Relaxed point defects in Cu2Si2O5 (Ccc2)

Each is one defect in a periodic cell, named by the atoms that it adds and removes. Nearby atoms may have rearranged, and its site needn't be the most stable one. Unless it was free, the lattice is the bulk crystal's, which may come from another functional.

Si in place of one O atom (Cu16O39Si17, charge -1, atomic moments summing to 0.3 μB), loosely relaxed in r2SCAN:
72
Lattice="3.3289 -7.9432 5.0946 3.3289 -7.9432 -5.0946 13.3154 0 0" pbc="T T T"
Cu 8.09 -7.938 -3.678
Cu 5.438 -7.986 -3.571
Cu 11.796 -7.938 -3.59
Cu 14.417 -8.084 -3.508
Si 9.126 -5.223 -2.644
Si 17.594 -10.503 -2.517
O 8.138 -6.496 -2.489
Si 15.48 -5.623 -2.467
Si 10.738 -10.637 -2.383
O 14.883 -4.129 -2.441
O 5.401 -9.349 -2.315
O 11.574 -9.248 -2.313
O 18.168 -11.959 -2.16
O 11.763 -11.864 -2.15
O 14.267 -6.696 -2.242
O 16.328 -10.206 -1.545
O 10.291 -5.24 -1.514
O 12.971 -2.644 -1.494
O 6.747 -2.208 -1.292
O 6.975 -13.159 -1.199
O 9.608 -10.686 -1.249
Cu 8.109 -7.756 -1.164
O 3.224 -5.754 -1.248
Cu 5.415 -7.976 -1.047
Cu 11.668 -7.974 -0.995
Cu 14.293 -7.996 -0.935
O 5.024 -4.012 -0.239
Si 14.284 -13.327 -0.102
O 15.066 -11.937 -0.052
Si 15.738 -10.487 -0.063
Si 4.183 -5.364 -0.002
Si 10.801 -5.287 0.024
Si 5.803 -2.618 -0.04
Si 12.469 -2.621 0.045
O 8.133 -9.045 0.108
O 8.509 -14.698 0.196
O 15.296 -14.542 0.241
O 5.182 -6.63 0.23
O 11.747 -6.581 0.218
O 4.769 -1.377 0.178
O 11.505 -1.34 0.243
Si 7.467 -13.416 0.348
Si 9.111 -10.373 0.285
O 14.653 -9.341 0.296
O 11.643 -3.962 0.371
O 13.088 -13.27 0.972
O 16.933 -10.485 1.017
O 9.519 -5.347 1.015
O 13.751 -2.553 1.036
O 10.486 -9.861 1.112
O 6.109 -13.99 1.174
O 6.753 -2.823 1.249
O 3.25 -5.11 1.29
Cu 5.236 -7.97 1.513
Cu 14.815 -7.97 1.536
Cu 7.881 -7.853 1.472
Cu 12.198 -7.808 1.53
Si 8.143 -11.78 1.747
Si 17.51 -10.64 2.519
O 11.663 -11.784 2.566
Si 11.108 -10.277 2.561
Si 9.046 -5.356 2.57
O 5.2 -9.388 2.737
Si 2.549 -5.248 2.732
O 12.335 -9.219 2.775
O 15.017 -6.631 2.783
O 7.963 -6.544 2.783
O 10.349 -5.603 3.506
Cu 5.205 -8.085 4.036
Cu 7.909 -7.948 4.008
Cu 12.29 -7.93 4.09
Cu 14.901 -7.89 4.117

Si in place of one Cu atom (Cu15O40Si17, charge +1), loosely relaxed in r2SCAN:
72
Lattice="3.3289 -7.9432 5.0946 3.3289 -7.9432 -5.0946 13.3154 0 0" pbc="T T T"
O 4.491 -6.705 -4.122
Si 5.386 -8.016 -3.903
Cu 7.54 -8.006 -3.917
Cu 11.907 -8.023 -3.605
Cu 14.521 -7.895 -3.45
Si 9.116 -5.521 -2.732
O 4.854 -8.951 -2.593
O 8.464 -4.065 -2.591
Si 10.91 -10.755 -2.5
Si 17.406 -10.483 -2.541
O 8.063 -6.75 -2.541
O 5.113 -11.696 -2.298
O 11.694 -9.348 -2.318
Si 15.497 -5.215 -2.256
O 14.582 -6.548 -2.164
O 11.816 -12.022 -2.079
O 14.712 -3.868 -1.82
O 9.563 -10.787 -1.582
O 10.284 -5.644 -1.623
O 6.429 -2.875 -1.545
O 16.335 -10.412 -1.364
O 3.496 -5.39 -1.32
O 6.752 -13.455 -1.175
Cu 7.975 -8.048 -1.24
Cu 5.269 -7.793 -1.12
Cu 11.904 -8.013 -1.049
Cu 14.556 -7.903 -0.885
Si 10.908 -5.333 -0.16
O 11.629 -3.893 -0.221
Si 14.361 -13.379 -0.051
Si 9.035 -10.691 -0.053
O 8.039 -9.393 0.042
Si 5.997 -2.735 0.004
Si 12.285 -2.442 -0.049
Si 4.193 -5.288 0.14
O 15.363 -14.642 0.189
Si 15.757 -10.529 0.158
O 11.914 -6.57 0.166
O 5.284 -6.509 0.234
O 5.496 -1.205 0.24
Si 7.21 -13.243 0.35
O 15.031 -11.961 0.33
O 4.833 -3.816 0.301
O 11.252 -1.247 0.318
O 8.297 -12.065 0.387
O 14.758 -9.272 0.38
O 13.034 -13.606 0.856
O 10.28 -10.513 0.955
O 9.742 -5.229 0.961
O 7.211 -3.013 1.029
O 13.442 -2.584 1.09
O 17.024 -10.466 1.17
O 5.958 -12.9 1.296
Cu 8.158 -8.062 1.342
O 3.091 -5.466 1.302
Cu 5.459 -7.858 1.516
Cu 11.917 -7.909 1.463
Cu 14.554 -7.907 1.642
Si 10.922 -10.665 2.432
Si 9.31 -5.365 2.507
O 8.41 -6.733 2.621
Si 17.546 -10.38 2.698
O 11.802 -9.326 2.679
Si 2.348 -5.291 2.721
O 5.427 -9.26 2.752
O 14.524 -6.442 2.834
O 10.616 -5.465 3.47
O 16.326 -9.924 3.661
Cu 11.904 -8.076 4.023
Cu 8.649 -7.959 3.953
Cu 14.463 -7.769 4.168
Cu 6.231 -8.771 4.384
